Relaxed structures from a DFT study of gaseous MoOCl3; name: trichlorooxomolybdenum

They can include metastable forms and fragments. An ion may have rearranged or come apart. Learned potentials proposed many of the starting structures.

The cation of MoOCl3 (3 Cl, 1 Mo and 1 O atoms, charge +1, singlet), relaxed in ωB97X-D3(BJ):
5
pbc="F F F"
Mo -0.01 -0.05 -0.05
O -0.228 -1.183 -1.19
Cl -1.944 0.782 0.43
Cl 0.875 -1.008 1.672
Cl 1.307 1.458 -0.862

The anion of MoOCl3 (3 Cl, 1 Mo and 1 O atoms, charge -1, triplet), relaxed in ωB97X-D3(BJ):
5
pbc="F F F"
Mo -0.034 -0.184 -0.19
O -0.245 -1.336 -1.376
Cl -1.988 0.983 0.421
Cl 0.779 -0.999 1.866
Cl 1.488 1.536 -0.721
